Relaxed structures from a DFT study of the aqueous cleavage of the Si-N bond of Si(NH2)2F-NHSiH3 (a cluster model of silicon nitride) by F⁻; 3 further explicit waters

They can include metastable forms and fragments. Learned potentials proposed many of the starting structures.

The reactants' complex (2 F, 14 H, 3 N, 3 O and 2 Si atoms, charge -1, singlet), relaxed in B3LYP-D4 in a continuum of water:
24
pbc="F F F"
N -1.943 -1.264 0.919
Si -0.265 -1.521 0.705
N 0.487 -1.13 2.193
F 0.041 -3.08 0.299
N 0.375 -0.672 -0.619
Si 1.136 -1.259 -2.056
F 0.074 2.162 -0.312
O -2.379 1.621 0.511
O 0.954 2.955 -2.617
O 0.975 1.774 2.145
H -2.561 -1.538 0.155
H 0.292 0.358 -0.557
H 1.473 -1.371 2.298
H 1.286 2.152 -3.044
H -2.366 -1.536 1.808
H 1.503 -0.085 -2.886
H 2.368 -2.04 -1.766
H 0.241 -2.143 -2.849
H -2.283 0.663 0.708
H -1.482 1.877 0.18
H 0.619 2.644 -1.73
H -0.009 -1.355 3.057
H 0.669 1.978 1.225
H 0.795 0.812 2.234

The products' complex (2 F, 14 H, 3 N, 3 O and 2 Si atoms, charge -1, singlet), relaxed in B3LYP-D4 in a continuum of water:
24
pbc="F F F"
N -0.563 0.352 -1.736
Si 0.805 1.294 -1.247
N 1.535 1.155 0.333
F 1.893 0.117 -1.886
N 0.285 -1.434 1.385
Si 0.765 -2.793 0.415
F -0.305 2.533 -0.601
O -2.188 1.966 1.295
O -2.425 -0.826 1.214
O 1.421 2.432 -2.343
H -1.461 -1.092 1.259
H -1.475 0.529 -1.326
H 0.669 -0.52 1.078
H 1.388 1.904 1.005
H -2.289 0.987 1.255
H 2.234 -2.911 0.2
H 0.296 -4.027 1.093
H 0.122 -2.687 -0.917
H 0.467 -1.538 2.386
H -1.507 2.17 0.62
H -0.439 -0.635 -1.942
H -2.71 -1.081 0.324
H 0.992 3.294 -2.253
H 2.49 0.811 0.388

An intermediate (2 F, 14 H, 3 N, 3 O and 2 Si atoms, charge -1, singlet), relaxed in B3LYP-D4 in a continuum of water:
24
pbc="F F F"
N 0.713 2.131 0.777
Si 0.104 0.76 -0.137
N -0.685 0.937 -1.702
F -1.463 0.932 0.662
N 0.281 -0.842 0.528
Si 1.573 -1.937 0.252
F 1.654 0.578 -0.926
O -1.752 -1.529 -2.37
O 1.861 1.088 3.1
O -3.312 -1 -0.062
H 1.488 2.641 0.354
H 0.018 2.796 1.114
H -0.088 1.248 -2.467
H -1.547 1.481 -1.711
H -0.479 -1.182 1.113
H 2.898 -1.455 0.727
H 1.268 -3.184 1.009
H 1.745 -2.329 -1.175
H -1.298 -0.655 -2.16
H -1.09 -2.207 -2.165
H 1.449 1.473 2.273
H 2.234 1.85 3.567
H -2.851 -1.301 -0.875
H -2.722 -0.295 0.274

An intermediate (2 F, 14 H, 3 N, 3 O and 2 Si atoms, charge -1, singlet), relaxed in B3LYP-D4 in a continuum of water:
24
pbc="F F F"
N 0.164 -0.09 1.558
Si 0.106 -0.71 -0.074
N -1.272 0.717 -0.489
F 1.216 -1.971 0.336
N -1.018 -1.903 -0.658
Si -0.79 -3.612 -0.629
F 1.838 2.459 -1.016
O 2.319 1.833 1.532
O -0.326 3.539 -0.166
O 1.139 -0.037 -1.192
H 0.483 -0.74 2.274
H -0.614 0.457 1.923
H -0.959 1.679 -0.277
H -1.505 0.711 -1.486
H -1.909 -1.598 -1.044
H -0.619 -4.172 0.738
H 0.358 -4.086 -1.446
H -2.022 -4.221 -1.205
H 2.239 2.127 0.591
H 1.593 1.164 1.607
H -0.16 3.764 0.761
H 0.547 3.175 -0.502
H 1.347 0.937 -1.148
H -2.154 0.578 0.014

An intermediate (2 F, 14 H, 3 N, 3 O and 2 Si atoms, charge -1, singlet), relaxed in B3LYP-D4 in a continuum of water:
24
pbc="F F F"
N 1.024 0.912 0.451
Si -0.41 0.051 -0.123
N -0.209 -1.182 -1.364
F -0.615 1.263 -1.377
N -1.984 0.455 0.516
Si -3.041 1.68 -0.06
F -0.451 -0.719 3.498
O 2.454 -1.796 -2.05
O 3.555 0.105 -0.309
O -0.203 -1.22 1.181
H 1.18 0.851 1.457
H -2.319 -0.085 1.311
H -0.533 -2.115 -1.116
H 3.939 -0.284 0.491
H 1.059 1.895 0.182
H -3.52 1.471 -1.454
H -2.467 3.052 -0.003
H -4.246 1.673 0.819
H 2.968 -1.188 -1.476
H 1.512 -1.578 -1.81
H 2.622 0.376 -0.04
H -0.581 -0.937 -2.28
H 0.602 -1.748 1.08
H -0.336 -0.93 2.478

An intermediate (2 F, 14 H, 3 N, 3 O and 2 Si atoms, charge -1, singlet), relaxed in B3LYP-D4 in a continuum of water:
24
pbc="F F F"
N 1.627 0.492 0.592
Si 0.284 -0.683 1.009
N -1.097 0.79 0.83
F 1.331 -2.049 1.233
N 0.001 -1.099 -0.773
Si -1.304 -2.086 -1.3
F -1.098 -1.686 1.44
O -0.173 1.249 -2.355
O 0.972 2.894 -0.363
O 0.419 -0.207 2.705
H 2.212 0.139 -0.168
H 2.256 0.619 1.386
H 0.878 -1.373 -1.221
H -1.992 0.495 1.227
H -0.803 1.623 1.343
H -1.362 -3.481 -0.772
H -2.608 -1.441 -0.996
H -1.225 -2.229 -2.786
H -0.114 0.413 -1.814
H 0.227 1.928 -1.768
H 1.804 3.324 -0.611
H 1.248 1.983 0.046
H -0.211 -0.694 3.251
H -1.274 1.078 -0.134

An intermediate (2 F, 14 H, 3 N, 3 O and 2 Si atoms, charge -1, singlet), relaxed in B3LYP-D4 in a continuum of water:
24
pbc="F F F"
N 1.649 0.559 -1.046
Si 0.663 1.097 0.376
N -0.878 1.358 -0.823
F -0.452 1.487 1.652
N 0.053 -0.787 0.636
Si -0.707 -1.21 2.193
F 0.963 2.775 0.148
O 0.442 -1.273 -2.769
O -1.816 -1.225 -1.341
O 1.951 0.864 1.518
H 1.926 1.348 -1.633
H 2.524 0.12 -0.754
H -1.406 0.482 -1.027
H -0.578 1.74 -1.723
H 0.873 -1.38 0.472
H 0.09 -0.711 3.331
H -0.759 -2.693 2.27
H -2.087 -0.688 2.209
H 0.911 -0.615 -2.174
H -0.441 -1.376 -2.313
H -2.433 -1.92 -1.075
H -0.639 -1.052 -0.13
H 1.687 1.07 2.424
H -1.535 2.031 -0.423
